Relaxed point defects in Ti4AlC3 (P63/mmc)

Each is one defect in a periodic cell, named by the atoms that it adds and removes. Nearby atoms may have rearranged, and its site needn't be the most stable one. Unless it was free, the lattice is the bulk crystal's, which may come from another functional.

One interstitial Mn atom (Al14C42MnTi56, net moment 4.1 μB), relaxed in r2SCAN with the lattice free:
113
Lattice="6.1653 5.3393 0 1.5413 -8.009 0 0 0 -23.6028" pbc="T T T"
C 1.542 -7.996 -23.567
C 3.082 -5.325 -23.565
C 1.543 -2.657 -23.567
C 4.627 -2.656 -23.565
C 3.084 0.013 -23.567
C 6.166 0.013 -23.569
C 4.625 2.68 -23.565
Ti 1.543 -6.216 -22.371
Ti 3.082 -3.545 -22.369
Ti 6.169 -3.546 -22.369
Ti 1.542 -0.877 -22.372
Ti 4.625 -0.878 -22.371
Ti 3.083 1.79 -22.369
Ti 6.165 1.793 -22.371
C 1.542 -4.436 -21.023
C 4.625 -4.436 -21.021
C 3.084 -1.767 -21.023
C 6.166 -1.767 -21.023
C 1.543 0.903 -21.023
C 4.625 0.903 -21.023
C 6.166 3.573 -21.023
Ti 1.543 -7.996 -19.969
Ti 3.083 -5.326 -19.968
Ti 1.542 -2.656 -19.969
Ti 4.625 -2.657 -19.968
Ti 3.084 0.012 -19.969
Ti 6.166 0.013 -19.969
Ti 4.625 2.682 -19.968
Al 1.542 -6.217 -17.684
Al 3.084 -3.546 -17.684
Al 6.167 -3.547 -17.684
Al 1.542 -0.877 -17.684
Al 4.625 -0.877 -17.684
Al 3.083 1.792 -17.684
Al 6.167 1.793 -17.684
Ti 1.543 -7.996 -15.4
Ti 3.083 -5.326 -15.4
Ti 1.542 -2.656 -15.4
Ti 4.625 -2.657 -15.4
Ti 3.084 0.012 -15.4
Ti 6.166 0.013 -15.399
Ti 4.625 2.682 -15.4
C 1.542 -4.436 -14.345
C 4.625 -4.436 -14.347
C 3.084 -1.767 -14.345
C 6.166 -1.767 -14.345
C 1.543 0.903 -14.345
C 4.625 0.903 -14.345
C 6.166 3.573 -14.345
Ti 1.543 -6.216 -12.997
Ti 3.082 -3.545 -12.999
Ti 6.169 -3.546 -12.999
Ti 1.542 -0.877 -12.996
Ti 4.625 -0.878 -12.997
Ti 3.083 1.79 -12.999
Ti 6.165 1.793 -12.997
C 1.542 -7.996 -11.801
C 3.082 -5.325 -11.803
C 1.543 -2.657 -11.801
C 4.627 -2.656 -11.803
C 3.084 0.013 -11.801
C 6.166 0.013 -11.799
C 4.625 2.68 -11.803
Ti 1.535 -4.43 -10.603
Ti 4.625 -4.436 -10.623
Ti 3.084 -1.764 -10.598
Ti 6.176 -1.764 -10.603
Ti 1.54 0.901 -10.598
Ti 4.623 0.893 -10.603
Ti 6.169 3.571 -10.598
C 1.542 -6.213 -9.251
C 6.184 -3.559 -9.27
C 3.086 -3.525 -9.27
C 1.542 -0.877 -9.253
C 4.628 -0.878 -9.251
C 3.064 1.783 -9.27
C 6.164 1.79 -9.251
Ti 3.077 -5.278 -8.236
Ti 4.671 -2.675 -8.236
Ti 1.539 -2.646 -8.175
Ti 0.012 0.011 -8.175
Ti 3.076 0.004 -8.175
Ti 6.166 0.013 -8.179
Ti 4.586 2.652 -8.236
Al 3.019 -6.558 -5.882
Al 4.625 -4.436 -5.883
Al 1.474 -4.33 -5.883
Al 3.591 -1.985 -5.882
Al 6.293 -1.761 -5.883
Mn 1.542 -0.877 -5.882
Al 4.567 0.79 -5.883
Al 5.724 3.242 -5.882
Ti 1.539 -2.646 -3.59
Ti 0.012 0.011 -3.59
Ti 3.076 0.005 -3.59
Ti 6.166 0.013 -3.586
Ti 3.077 -5.278 -3.529
Ti 4.671 -2.675 -3.529
Ti 4.586 2.652 -3.529
C 1.542 -6.213 -2.514
C 6.184 -3.559 -2.496
C 3.086 -3.525 -2.496
C 1.542 -0.877 -2.513
C 4.628 -0.878 -2.514
C 3.064 1.783 -2.496
C 6.164 1.79 -2.514
Ti 1.535 -4.43 -1.163
Ti 3.084 -1.764 -1.168
Ti 6.176 -1.764 -1.163
Ti 1.54 0.901 -1.168
Ti 4.623 0.893 -1.163
Ti 6.169 3.571 -1.168
Ti 4.625 -4.436 -1.142
